Relaxed surfaces of CdIn2GeN4 (I-42m)

Miller indices refer to the conventional cell with roughly a = 5.0 Å, c = 9.4 Å. A slab's termination, or an adsorbate's site, needn't be the most stable one. Unless it was free, the lattice is the bulk crystal's, which may come from another functional.

A (110) slab (3 Cd, 3 Ge, 6 In and 12 N atoms), relaxed in r2SCAN with the first 8 atoms held:
24
Lattice="5.8115 0 0 -1.5912 5.5894 0 0 0 23.3725" pbc="T T F"
Cd 0 0 10.692
N 2.074 0.926 10.692
Ge 2.11 2.795 10.692
N 3.897 3.341 10.692
N 1.235 3.456 12.205
In 2.906 0 12.443
In -0.796 2.795 12.443
N 4.936 0.661 12.681
N 1.781 0.577 7.159
Cd 2.282 2.665 7.241
N 4.153 3.718 7.159
Ge -1.405 5.449 7.466
N 4.888 0.697 8.656
In -0.771 2.805 8.902
In 1.312 5.563 8.902
N 1.244 3.449 9.168
Ge 5.805 0.005 14.22
N 1.78 0.562 14.223
N 4.167 3.724 14.223
Cd 2.125 2.783 14.255
N 4.931 0.665 15.726
In -0.583 2.724 15.822
In 1.44 5.404 15.822
N 1.276 3.425 16.31

A (102) slab (7 Cd, 7 Ge, 14 In and 28 N atoms), relaxed in r2SCAN:
56
Lattice="4.9524 0 0 0 13.57 0 0 0 24.8573" pbc="T T F"
N 3.844 6.727 7.094
N 3.484 10.236 7.197
N 3.914 3.166 7.424
Cd 2.674 4.958 7.387
N 3.503 13.265 7.415
In 2.669 8.349 7.475
In 2.629 1.583 7.561
Ge 2.66 11.712 7.672
In 4.914 6.546 8.942
N 1.328 11.718 8.923
N 1.044 1.643 8.961
Ge 4.919 3.19 8.966
N 1.066 4.693 9.023
Cd 4.94 9.919 8.972
In 4.947 13.377 9.028
N 1.358 8.179 9.199
N 3.873 3.151 10.551
In 2.441 4.772 10.696
N 3.532 6.623 10.659
Ge 2.443 8.132 10.739
Cd 2.457 1.396 10.756
N 3.515 9.673 10.78
In 2.442 11.524 10.805
N 3.844 13.155 10.889
N 1.39 8.115 12.284
In 4.908 2.981 12.427
Cd 4.915 6.341 12.429
In 4.908 9.7 12.43
N 1.014 11.59 12.389
Ge 4.906 13.126 12.429
N 1.014 1.091 12.469
N 1.39 4.566 12.573
N 3.844 13.096 13.969
In 2.442 1.157 14.052
N 3.515 3.008 14.077
Ge 2.443 4.549 14.118
Cd 2.457 11.285 14.101
N 3.532 6.058 14.198
In 2.441 7.91 14.161
N 3.873 9.53 14.307
N 1.358 4.502 15.659
N 1.066 7.988 15.835
In 4.947 12.874 15.83
N 1.328 0.963 15.935
Cd 4.94 2.762 15.885
In 4.914 6.135 15.916
Ge 4.919 9.491 15.892
N 1.044 11.038 15.896
Ge 2.66 0.969 17.185
In 2.629 11.098 17.296
In 2.669 4.332 17.382
N 3.914 9.515 17.434
N 3.503 12.986 17.443
Cd 2.674 7.723 17.47
N 3.484 2.445 17.661
N 3.844 5.954 17.763

A (110) slab (5 Cd, 5 Ge, 10 In and 20 N atoms), relaxed in r2SCAN with the first 16 atoms held:
40
Lattice="5.8115 0 0 -1.5912 5.5894 0 0 0 30.3762" pbc="T T F"
N 1.235 3.456 12.205
In 2.906 0 12.443
In -0.796 2.795 12.443
N 4.936 0.661 12.681
Ge 0 0 14.194
N 1.787 0.547 14.194
Cd 2.11 2.795 14.194
N 4.184 3.721 14.194
N 4.936 0.661 15.707
In 2.906 0 15.945
In -0.796 2.795 15.945
N 1.235 3.456 16.183
Cd 0 0 17.696
N 2.074 0.926 17.696
Ge 2.11 2.795 17.696
N 3.897 3.341 17.696
N 1.787 0.573 7.152
Cd 2.287 2.661 7.24
N 4.159 3.714 7.152
Ge -1.397 5.443 7.468
N 4.901 0.687 8.664
In -0.765 2.796 8.893
In 1.322 5.559 8.893
N 1.246 3.447 9.168
N 2.078 0.921 10.675
Ge 2.113 2.792 10.689
N 3.903 3.339 10.675
Cd -1.576 5.578 10.716
N 1.247 3.446 19.224
In -0.793 2.79 19.447
In 1.32 5.588 19.447
N 4.953 0.648 19.687
N 1.791 0.554 21.23
N 4.178 3.715 21.23
Ge -1.587 5.586 21.227
Cd 2.136 2.775 21.268
N 4.944 0.655 22.736
In -0.572 2.715 22.829
In 1.453 5.396 22.829
N 1.285 3.418 23.32

A (102) slab (10 Cd, 10 Ge, 20 In and 40 N atoms), relaxed in r2SCAN with the first 32 atoms held:
80
Lattice="4.9524 0 0 0 13.57 0 0 0 29.9352" pbc="T T F"
N 1.406 8.117 12.268
In 0 2.948 12.429
Cd 0 6.341 12.429
In 0 9.733 12.429
N 1.07 11.595 12.36
Ge 0 13.126 12.429
N 1.07 1.086 12.498
N 1.406 4.564 12.59
N 3.883 13.094 13.96
In 2.476 1.141 14.121
N 3.546 3.003 14.052
Ge 2.476 4.533 14.121
In 2.476 7.926 14.121
Cd 2.476 11.318 14.121
N 3.546 6.064 14.19
N 3.883 9.542 14.282
N 1.406 4.502 15.653
N 1.07 7.98 15.745
Cd 0 2.726 15.814
In 0 6.118 15.814
Ge 0 9.511 15.814
In 0 12.903 15.814
N 1.07 11.041 15.883
N 1.406 0.95 15.975
N 3.883 9.48 17.346
N 3.546 12.958 17.437
Ge 2.476 0.918 17.506
In 2.476 4.311 17.506
Cd 2.476 7.703 17.506
In 2.476 11.096 17.506
N 3.546 2.449 17.576
N 3.883 5.927 17.667
N 3.883 6.721 7.1
N 3.528 10.234 7.188
N 3.955 3.165 7.432
Cd 2.71 4.954 7.402
N 3.547 13.266 7.411
In 2.711 8.347 7.469
In 2.67 1.583 7.573
Ge 2.705 11.712 7.66
In 4.95 6.544 8.949
N 1.371 11.716 8.909
N 1.087 1.645 8.975
Ge 0.004 3.189 8.976
N 1.102 4.693 9.036
Cd 0.028 9.918 8.966
In 0.04 13.377 9.024
N 1.397 8.178 9.19
N 3.91 3.149 10.56
In 2.474 4.765 10.713
N 3.562 6.62 10.667
Ge 2.476 8.134 10.733
Cd 2.498 1.39 10.778
N 3.556 9.671 10.778
In 2.496 11.527 10.787
N 3.893 13.16 10.885
N 1.416 0.884 19.05
In 0.019 2.517 19.149
N 1.08 4.373 19.157
Ge 0 5.91 19.202
In 4.95 9.279 19.222
Cd 0.022 12.654 19.157
N 1.086 7.424 19.268
N 1.434 10.895 19.375
N 3.873 5.866 20.745
In 2.516 0.667 20.911
N 3.579 9.351 20.899
N 3.847 2.328 21.026
Cd 2.505 4.126 20.969
In 2.474 7.5 20.986
Ge 2.48 10.855 20.959
N 3.563 12.399 20.96
Ge 0.229 2.332 22.275
In 0.193 12.461 22.362
N 1.071 0.778 22.524
In 0.235 5.697 22.466
Cd 0.234 9.09 22.533
N 1.479 10.879 22.503
N 1.052 3.81 22.747
N 1.407 7.323 22.835

A (102) slab with C added as an adsorbate (1 C, 5 Cd, 5 Ge, 10 In and 20 N atoms), relaxed in RPBE with the first 24 atoms held:
41
Lattice="5.0556 0 0 0 13.8627 0 0 0 21.6267" pbc="T T F"
N 3.89 6.886 5.835
N 3.545 10.463 5.964
Cd 2.773 5.042 6.066
N 3.97 3.189 6.155
N 3.581 13.516 6.209
In 2.679 1.565 6.346
In 2.717 8.547 6.255
Ge 2.704 11.945 6.511
Ge 5.001 3.244 7.728
N 1.054 4.794 7.735
In 4.989 6.697 7.718
N 1.047 1.664 7.755
Cd 5.021 10.143 7.832
N 1.352 11.962 7.792
In 5.039 13.643 7.875
N 1.355 8.355 7.986
N 3.935 3.227 9.354
In 2.478 4.885 9.391
N 3.569 6.774 9.486
Cd 2.514 1.4 9.563
Ge 2.458 8.332 9.563
N 3.569 9.889 9.641
In 2.478 11.779 9.735
N 3.935 13.436 9.773
N 1.351 8.353 11.153
In 4.984 3.11 11.31
N 1.368 4.752 11.331
Cd 5.018 6.576 11.319
N 1.06 11.882 11.345
In 4.974 10.003 11.413
Ge 4.76 13.216 11.485
N 0.995 1.112 11.554
Ge 2.739 4.851 12.608
C 1.582 0.837 12.674
N 3.577 3.274 12.914
In 2.699 8.302 12.91
Cd 2.709 11.899 13.044
N 3.503 6.371 13.193
N 3.832 10.02 13.292
N 2.065 0.422 13.697
In 3.672 2.235 14.9

A (102) slab with C added as an adsorbate (1 C, 5 Cd, 5 Ge, 10 In and 20 N atoms), relaxed in RPBE with the first 24 atoms held:
41
Lattice="5.0556 0 0 0 13.8627 0 0 0 21.6267" pbc="T T F"
N 3.89 6.886 5.835
N 3.545 10.463 5.964
Cd 2.773 5.042 6.066
N 3.97 3.189 6.155
N 3.581 13.516 6.209
In 2.679 1.565 6.346
In 2.717 8.547 6.255
Ge 2.704 11.945 6.511
Ge 5.001 3.244 7.728
N 1.054 4.794 7.735
In 4.989 6.697 7.718
N 1.047 1.664 7.755
Cd 5.021 10.143 7.832
N 1.352 11.962 7.792
In 5.039 13.643 7.875
N 1.355 8.355 7.986
N 3.935 3.227 9.354
In 2.478 4.885 9.391
N 3.569 6.774 9.486
Cd 2.514 1.4 9.563
Ge 2.458 8.332 9.563
N 3.569 9.889 9.641
In 2.478 11.779 9.735
N 3.935 13.436 9.773
In 0.006 3.043 11.242
N 1.433 8.29 11.172
In 0.065 9.89 11.185
N 1.376 4.702 11.331
Cd 4.965 6.572 11.346
N 1.04 1.119 11.381
N 0.994 11.867 11.37
Ge 4.955 13.444 11.392
Ge 2.756 4.727 12.59
In 2.676 1.307 12.795
N 3.632 3.154 12.931
N 3.944 13.487 12.982
N 3.551 6.225 13.109
Cd 2.391 11.95 13.113
N 4.436 9.789 13.387
In 2.009 7.744 13.574
C 3.399 10.107 13.87
